Relaxed structures: Fm-3m Au(111) on Fd-3m Si(111)

7 cells of Au(111) on 4 of Si(111), with [3-1-2] along [10-1]; the film is strained by −0.1% and −0.1% in the plane and +0.2% along its normal. The learned potential PET-MAD placed the film on the substrate, for up to three pairs of terminations. DFT then relaxed up to 6 Å on each side of the interface, with the rest of the substrate held and the rest of the film rigid, and the same atoms of each slab alone.

The interface (Au35H4Si64), relaxed in r2SCAN+rVV10:
103
Lattice="7.6806 0 0 -3.8403 6.6516 0 0 0 50.4" pbc="T T F"
H 0.012 0.006 7.167
H 3.852 0.006 7.167
H -1.909 3.332 7.167
H 1.932 3.332 7.167
Si 0.009 0.004 8.661
Si 3.849 0.004 8.661
Si -1.912 3.33 8.661
Si 1.929 3.33 8.661
Si 1.928 1.111 9.417
Si 5.768 1.111 9.417
Si 0.008 4.437 9.417
Si 3.848 4.437 9.417
Si 1.929 1.112 11.766
Si 5.77 1.112 11.766
Si 0.009 4.438 11.766
Si 3.85 4.438 11.766
Si 0.01 2.22 12.545
Si 3.85 2.22 12.545
Si -1.911 5.546 12.545
Si 1.93 5.546 12.545
Si 0 2.217 14.892
Si 3.84 2.217 14.892
Si -1.92 5.543 14.892
Si 1.92 5.543 14.892
Si 0 0 15.676
Si 3.84 0 15.676
Si -1.92 3.326 15.676
Si 1.92 3.326 15.676
Si 0 0 18.027
Si 3.84 0 18.027
Si -1.92 3.326 18.027
Si 1.92 3.326 18.027
Si 1.92 1.109 18.811
Si 5.76 1.109 18.811
Si 0 4.434 18.811
Si 3.84 4.434 18.811
Si 1.92 1.109 21.163
Si 5.76 1.109 21.163
Si 0 4.434 21.163
Si 3.84 4.434 21.163
Si 0 2.217 21.947
Si 3.84 2.217 21.947
Si -1.92 5.543 21.947
Si 1.92 5.543 21.947
Si 0 2.217 24.299
Si 3.84 2.217 24.299
Si -1.92 5.543 24.299
Si 1.92 5.543 24.299
Si 0 0 25.083
Si 3.84 0 25.083
Si -1.92 3.326 25.083
Si 1.92 3.326 25.083
Si 3.842 0.007 27.442
Si 1.903 3.323 27.441
Si 5.755 3.323 27.424
Si 3.841 6.638 27.442
Si 1.915 1.105 28.225
Si 5.772 1.115 28.218
Si -0.023 4.439 28.218
Si 3.835 4.411 28.218
Si 1.909 1.101 30.593
Si 5.796 1.121 30.586
Si 3.824 4.375 30.583
Si -0.053 4.456 30.584
Si 1.908 5.533 31.308
Si 3.854 2.147 31.436
Si 0.029 2.261 31.437
Si -1.998 5.544 31.436
Au 3.59 0.828 33.629
Au 6.356 1.721 33.567
Au 1.273 2.679 33.633
Au 4.05 3.561 33.571
Au -0.883 4.638 33.571
Au -3.016 6.403 33.628
Au 1.896 5.523 33.689
Au 6.853 0.143 36.016
Au 1.897 1.085 36.037
Au 4.676 2.027 36.029
Au -0.312 3.03 36.029
Au 2.438 3.913 36.011
Au -2.525 4.864 36.033
Au 0.241 5.851 36.014
Au 5.191 0.452 38.388
Au 0.254 1.402 38.388
Au 2.997 2.353 38.388
Au 5.74 3.303 38.388
Au 0.802 4.253 38.388
Au 3.545 5.203 38.388
Au -1.392 6.153 38.388
Au 3.551 0.767 40.765
Au 6.294 1.717 40.765
Au 1.356 2.668 40.765
Au 4.099 3.618 40.765
Au -0.838 4.568 40.765
Au 1.905 5.518 40.765
Au -3.033 6.468 40.765
Au 6.843 0.135 43.199
Au 1.906 1.085 43.199
Au 4.649 2.036 43.199
Au -0.289 2.986 43.199
Au 2.454 3.936 43.199
Au -2.483 4.886 43.199
Au 0.26 5.837 43.199

The strained slab of Fm-3m Au(111) alone (Au35), relaxed in r2SCAN+rVV10:
35
Lattice="7.6806 0 0 -3.8403 6.6516 0 0 0 23.04" pbc="T T F"
Au 3.557 0.786 6.776
Au 6.3 1.736 6.776
Au 1.362 2.686 6.777
Au 4.105 3.636 6.776
Au -0.832 4.587 6.777
Au 1.911 5.537 6.776
Au -3.027 6.487 6.776
Au 6.835 0.152 9.172
Au 1.897 1.102 9.172
Au 4.64 2.052 9.172
Au -0.298 3.002 9.172
Au 2.446 3.953 9.172
Au -2.492 4.903 9.172
Au 0.252 5.853 9.172
Au 5.18 0.456 11.527
Au 0.243 1.407 11.527
Au 2.986 2.357 11.527
Au 5.729 3.307 11.527
Au 0.791 4.257 11.527
Au 3.534 5.207 11.527
Au -1.403 6.158 11.527
Au 3.54 0.772 13.903
Au 6.283 1.722 13.903
Au 1.345 2.672 13.903
Au 4.088 3.622 13.903
Au -0.849 4.572 13.903
Au 1.894 5.523 13.903
Au -3.044 6.473 13.903
Au 6.832 0.14 16.338
Au 1.895 1.09 16.338
Au 4.638 2.04 16.338
Au -0.3 2.99 16.338
Au 2.443 3.941 16.338
Au -2.494 4.891 16.338
Au 0.249 5.841 16.338
